Relaxed point defects in Ga2Hf5N3 (R-3m)

Each is one defect in a periodic cell, named by the atoms that it adds and removes. Nearby atoms may have rearranged, and its site needn't be the most stable one. Unless it was free, the lattice is the bulk crystal's, which may come from another functional.

Ge in place of one N atom (Ga18GeHf45N26), relaxed in r2SCAN:
90
Lattice="-3.1903 3.6838 16.5611 -7.9757 -4.6047 16.5611 -1.5951 -0.9209 33.1222" pbc="T T T"
Hf -3.188 -1.841 7.013
Hf -1.595 0.92 7.014
N -1.595 -0.921 8.263
Hf -4.639 -2.678 9.661
Ga -3.106 -1.793 11.812
Ga -1.593 0.823 11.812
Hf -4.782 -2.761 13.925
Hf -3.196 0.006 13.976
N -6.38 -3.684 15.262
N -4.787 -0.926 15.279
N -1.592 -0.919 15.287
N -3.184 1.845 15.28
Hf -3.19 -1.842 16.561
N -4.788 -2.764 17.835
N -3.185 -0.001 17.844
Hf -6.39 -3.689 19.143
Hf -4.788 -0.913 19.146
Hf -1.599 -0.923 19.197
Hf -3.197 1.845 19.16
Ga -6.297 -1.893 21.31
Ga -3.275 -1.891 21.311
Ga -7.98 -4.607 21.353
Ga -4.782 0.929 21.353
Hf -7.828 -1.005 23.462
Hf -1.742 -1.006 23.461
Hf -6.37 -3.678 23.57
Hf -4.784 -0.932 23.568
Hf -3.191 1.843 23.575
N -7.96 -2.79 24.842
N -6.349 0 24.84
N -3.222 0 24.843
N -4.785 -2.763 24.859
Hf -7.986 -4.611 26.114
Hf -6.38 -1.843 26.108
Hf -3.193 -1.843 26.109
Hf -4.787 0.932 26.115
Hf -9.572 -2.011 26.222
Ga -6.376 -3.681 28.331
Ga -7.943 -0.942 28.337
Ga -4.789 -0.929 28.331
Ga -1.626 -0.939 28.338
Ga -3.274 1.893 28.373
Hf -7.966 -4.599 30.541
Hf -9.569 -1.842 30.489
Hf -6.374 -1.845 30.523
Hf -3.194 -1.844 30.522
Hf -4.783 0.913 30.537
N -7.978 -2.762 31.845
N -4.788 -2.764 31.849
N -6.386 0.001 31.84
N -3.185 0.004 31.841
Hf -9.569 -3.682 33.137
Hf -6.38 -3.684 33.138
Hf -7.977 -0.922 33.107
Hf -4.784 -0.924 33.122
Hf -1.595 -0.921 33.106
N -7.976 -4.605 34.421
N -9.569 -1.843 34.4
N -6.386 -1.845 34.403
N -3.188 -1.84 34.395
N -4.783 0.926 34.405
Hf -4.782 -2.761 35.722
Hf -6.374 -0.006 35.707
Hf -3.191 -0.007 35.721
Hf -7.978 -2.763 35.756
Ga -9.604 -3.662 37.908
Ga -6.349 -3.666 37.906
Ga -4.776 -0.922 37.914
Ga -7.978 -0.823 37.871
Hf -7.975 -2.594 40.023
Hf -6.389 0.006 40.13
Ge -7.976 -4.605 41.403
N -9.587 -1.814 41.403
N -6.364 -1.814 41.402
N -4.802 0.893 41.404
Hf -7.976 -0.92 42.669
Hf -4.777 -0.927 42.676
Hf -9.718 -3.6 42.783
Ga -7.978 -2.724 44.898
Ga -6.389 0.001 44.892
Hf -9.57 -3.682 47.05
Hf -7.975 -0.914 47.084
N -9.571 -1.844 48.406
Hf -11.164 -2.762 49.698
Hf -7.978 -2.764 49.668
Hf -6.382 0.003 49.683
N -9.571 -3.682 50.961
N -7.981 -0.925 50.964
Hf -9.572 -1.844 52.317
Ga -11.164 -2.802 54.469
